Relaxed structures: P42/mnm SnO2(101) on P-3m1 Mg3Sb2(10-11)

3 cells of SnO2(101) on 2 of Mg3Sb2(10-11), with [010] along [1-210]; the film is strained by −4.1% and −4.5% in the plane and +3.6% along its normal. The learned potential PET-MAD placed the film on the substrate, for up to three pairs of terminations. DFT then relaxed up to 6 Å on each side of the interface, with the rest of the substrate held and the rest of the film rigid, and the same atoms of each slab alone.

The interface (42 Mg, 84 O, 28 Sb and 42 Sn atoms), relaxed in r2SCAN+rVV10:
196
Lattice="4.5591 0 0 0 16.4286 0 0 0 56" pbc="T T F"
Mg 4.556 1.534 6.693
Mg 2.276 9.749 6.693
Sb 2.276 3.074 7.062
Sb 4.556 11.288 7.062
Mg 4.558 5.121 7.747
Sb 2.277 7.112 7.704
Mg 2.279 13.335 7.747
Sb 4.556 15.327 7.704
Mg 2.276 0.375 8.542
Mg 4.555 8.589 8.542
Mg 2.282 3.335 9.893
Mg 0.002 11.549 9.893
Sb 4.558 4.881 10.619
Sb 2.278 13.095 10.619
Mg 2.284 6.996 10.827
Mg 0.004 15.21 10.827
Sb 2.28 0.794 11.325
Sb 0 9.008 11.325
Mg 0 2.308 11.996
Mg 2.28 10.523 11.996
Mg 0 5.255 13.383
Mg 2.28 13.469 13.383
Sb 2.28 6.769 14.053
Sb 0 14.983 14.053
Mg 2.28 0.623 14.42
Mg 0 8.838 14.42
Sb 0 2.692 14.787
Sb 2.28 10.906 14.787
Mg 2.28 4.206 15.458
Mg 0 12.42 15.458
Mg 2.28 7.153 16.845
Mg 0 15.367 16.845
Sb 2.28 0.453 17.516
Sb 0 8.667 17.516
Mg 0 2.521 17.883
Mg 2.28 10.735 17.883
Sb 2.28 4.589 18.25
Sb 0 12.804 18.25
Mg 0 6.104 18.921
Mg 2.28 14.318 18.921
Mg 2.28 0.836 20.307
Mg 0 9.05 20.307
Sb 0 2.35 20.978
Sb 2.28 10.565 20.978
Mg 2.28 4.419 21.345
Mg 0 12.633 21.345
Sb 0 6.487 21.712
Sb 2.28 14.701 21.712
Mg 2.28 8.002 22.383
Mg 0 16.216 22.383
Mg 0 2.734 23.769
Mg 2.28 10.948 23.769
Sb 2.31 4.217 24.532
Sb 4.53 12.43 24.528
Mg 0.066 6.348 24.803
Mg 2.217 14.561 24.801
Sb 0.007 0.208 25.138
Sb 2.273 8.422 25.139
Mg 2.305 1.647 25.92
Mg 4.533 9.861 25.92
Mg 2.797 4.798 27.274
Mg 4.062 13.013 27.272
Sb 0.486 6.32 27.711
Sb 1.812 14.531 27.705
Sb 3.443 2.172 28.781
Sb 3.438 10.391 28.785
Mg 1.125 0.444 28.995
Mg 1.197 8.661 28.991
Mg 0.573 4.294 29.584
Mg 1.736 12.507 29.579
O 1.386 8.443 30.949
O 0.936 0.229 30.951
O 1.394 3.104 30.991
O 0.925 11.318 30.994
O 0.8 5.635 31.079
O 1.521 13.848 31.078
Sn 4.496 1.859 31.73
Sn 2.382 10.072 31.731
Sn 0.134 7.283 31.988
Sn 2.186 15.496 31.99
Sn 2.178 4.543 32.102
Sn 0.143 12.758 32.103
O 3.129 6.229 32.745
O 3.751 14.443 32.746
O 3.188 0.683 32.751
O 3.696 3.475 32.793
O 3.693 8.899 32.751
O 3.184 11.69 32.793
O 0.911 1.982 33.702
O 1.409 10.197 33.703
O 0.915 7.428 33.848
O 1.405 15.642 33.849
O 1.391 4.734 33.92
O 0.93 12.949 33.92
Sn 2.273 0.858 34.652
Sn 0.023 3.518 34.697
Sn 2.342 6.331 34.723
Sn 0.048 9.071 34.653
Sn 2.299 11.732 34.696
Sn 4.538 14.546 34.725
O 3.184 2.414 35.553
O 3.684 5.138 35.561
O 3.227 7.924 35.562
O 3.696 10.628 35.554
O 3.196 13.351 35.561
O 3.652 16.138 35.563
O 1.369 0.975 36.545
O 0.95 3.712 36.548
O 1.369 6.451 36.545
O 0.95 9.188 36.548
O 1.369 11.927 36.545
O 0.95 14.664 36.548
Sn 2.3 2.533 37.437
Sn 0.021 5.273 37.438
Sn 2.3 8.01 37.437
Sn 0.021 10.749 37.438
Sn 2.3 13.486 37.437
Sn 0.021 16.225 37.438
O 3.648 1.357 38.328
O 3.229 4.096 38.325
O 3.648 6.834 38.328
O 3.229 9.572 38.325
O 3.648 12.31 38.328
O 3.229 15.049 38.325
O 1.369 2.687 39.297
O 0.95 5.424 39.3
O 1.369 8.163 39.297
O 0.95 10.9 39.3
O 1.369 13.639 39.297
O 0.95 16.376 39.3
Sn 0.021 1.509 40.19
Sn 2.3 4.246 40.188
Sn 0.021 6.985 40.19
Sn 2.3 9.722 40.188
Sn 0.021 12.461 40.19
Sn 2.3 15.198 40.188
O 3.229 0.332 41.077
O 3.648 3.07 41.08
O 3.229 5.808 41.077
O 3.648 8.546 41.08
O 3.229 11.285 41.077
O 3.648 14.022 41.08
O 1.369 4.399 42.049
O 1.369 9.875 42.049
O 1.369 15.351 42.049
O 0.95 1.66 42.052
O 0.95 7.136 42.052
O 0.95 12.612 42.052
Sn 2.3 0.481 42.94
Sn 0.021 3.221 42.942
Sn 2.3 5.958 42.94
Sn 0.021 8.697 42.942
Sn 2.3 11.434 42.94
Sn 0.021 14.173 42.942
O 3.229 2.044 43.829
O 3.648 4.782 43.832
O 3.229 7.52 43.829
O 3.648 10.258 43.832
O 3.229 12.997 43.829
O 3.648 15.734 43.832
O 1.402 0.593 44.809
O 0.916 3.329 44.811
O 1.402 6.069 44.809
O 0.916 8.805 44.811
O 1.402 11.545 44.809
O 0.916 14.281 44.811
Sn 2.276 2.178 45.697
Sn 0.045 4.917 45.698
Sn 2.276 7.654 45.697
Sn 0.045 10.393 45.698
Sn 2.276 13.13 45.697
Sn 0.045 15.869 45.698
O 3.735 1.082 46.49
O 3.144 3.82 46.487
O 3.735 6.559 46.49
O 3.144 9.296 46.487
O 3.735 12.035 46.49
O 3.144 14.772 46.487
O 1.469 2.273 47.651
O 0.85 5.01 47.653
O 1.469 7.749 47.651
O 0.85 10.486 47.653
O 1.469 13.225 47.651
O 0.85 15.962 47.653
Sn 4.423 1.204 48.413
Sn 2.459 3.942 48.411
Sn 4.423 6.68 48.413
Sn 2.459 9.419 48.411
Sn 4.423 12.157 48.413
Sn 2.459 14.895 48.411
O 3.025 0.112 49.32
O 3.852 2.849 49.324
O 3.025 5.588 49.32
O 3.852 8.325 49.324
O 3.025 11.064 49.32
O 3.852 13.801 49.324

The strained slab of P42/mnm SnO2(101) alone (84 O and 42 Sn atoms), relaxed in r2SCAN+rVV10:
126
Lattice="4.5591 0 0 0 16.4286 0 0 0 32" pbc="T T F"
O 0.762 0.204 6.875
O 1.556 2.943 6.874
O 0.762 5.68 6.875
O 1.557 8.419 6.874
O 0.763 11.157 6.875
O 1.557 13.895 6.874
Sn 0.175 1.839 7.782
Sn 2.145 4.577 7.782
Sn 0.176 7.315 7.782
Sn 2.145 10.053 7.782
Sn 0.175 12.792 7.782
Sn 2.144 15.529 7.781
O 3.13 0.771 8.536
O 3.749 3.51 8.537
O 3.13 6.248 8.536
O 3.749 8.985 8.537
O 3.129 11.725 8.536
O 3.749 14.462 8.537
O 0.866 1.959 9.698
O 1.453 4.697 9.697
O 0.866 7.435 9.698
O 1.453 10.173 9.698
O 0.867 12.912 9.697
O 1.453 15.649 9.697
Sn 2.324 0.862 10.493
Sn 4.556 3.601 10.494
Sn 2.324 6.338 10.493
Sn 4.556 9.077 10.494
Sn 2.324 11.815 10.493
Sn 4.556 14.553 10.494
O 3.195 2.452 11.374
O 3.683 5.191 11.374
O 3.195 7.928 11.373
O 3.683 10.667 11.374
O 3.195 13.405 11.374
O 3.683 16.143 11.374
O 1.368 0.997 12.357
O 0.95 3.734 12.359
O 1.368 6.473 12.357
O 0.95 9.21 12.359
O 1.368 11.949 12.357
O 0.95 14.687 12.359
Sn 2.299 2.556 13.248
Sn 0.021 5.295 13.249
Sn 2.299 8.032 13.248
Sn 0.021 10.771 13.249
Sn 2.299 13.508 13.248
Sn 0.021 16.247 13.249
O 3.647 1.38 14.139
O 3.229 4.119 14.136
O 3.647 6.856 14.139
O 3.229 9.595 14.136
O 3.647 12.332 14.139
O 3.229 15.071 14.136
O 1.368 2.709 15.108
O 0.95 5.446 15.111
O 1.368 8.185 15.108
O 0.95 10.922 15.111
O 1.368 13.662 15.108
O 0.95 16.399 15.111
Sn 0.021 1.531 16.001
Sn 2.299 4.268 15.999
Sn 0.021 7.007 16.001
Sn 2.299 9.744 15.999
Sn 0.021 12.483 16.001
Sn 2.299 15.22 15.999
O 3.229 0.354 16.888
O 3.647 3.092 16.891
O 3.229 5.831 16.888
O 3.647 8.568 16.891
O 3.229 11.307 16.888
O 3.647 14.044 16.891
O 0.95 1.682 17.863
O 1.368 4.421 17.86
O 0.95 7.158 17.863
O 1.368 9.897 17.86
O 0.95 12.635 17.863
O 1.368 15.374 17.86
Sn 2.299 0.504 18.751
Sn 0.021 3.243 18.753
Sn 2.299 5.98 18.751
Sn 0.021 8.719 18.753
Sn 2.299 11.456 18.751
Sn 0.021 14.195 18.753
O 3.229 2.067 19.64
O 3.647 4.804 19.643
O 3.229 7.543 19.64
O 3.647 10.28 19.643
O 3.229 13.019 19.64
O 3.647 15.756 19.643
O 1.401 0.615 20.62
O 0.916 3.351 20.622
O 1.401 6.091 20.62
O 0.916 8.828 20.622
O 1.401 11.567 20.62
O 0.916 14.304 20.622
Sn 2.276 2.2 21.508
Sn 0.045 4.939 21.509
Sn 2.276 7.677 21.508
Sn 0.045 10.415 21.509
Sn 2.276 13.153 21.508
Sn 0.045 15.892 21.509
O 3.734 1.105 22.301
O 3.144 3.842 22.298
O 3.734 6.581 22.301
O 3.144 9.318 22.298
O 3.734 12.057 22.301
O 3.144 14.795 22.298
O 1.468 2.295 23.462
O 0.85 5.032 23.464
O 1.468 7.772 23.462
O 0.85 10.508 23.464
O 1.468 13.248 23.462
O 0.85 15.985 23.464
Sn 4.422 1.226 24.224
Sn 2.458 3.965 24.222
Sn 4.422 6.703 24.224
Sn 2.458 9.441 24.222
Sn 4.422 12.179 24.224
Sn 2.458 14.917 24.222
O 3.025 0.134 25.131
O 3.852 2.871 25.135
O 3.025 5.61 25.131
O 3.852 8.347 25.135
O 3.025 11.087 25.131
O 3.852 13.823 25.135
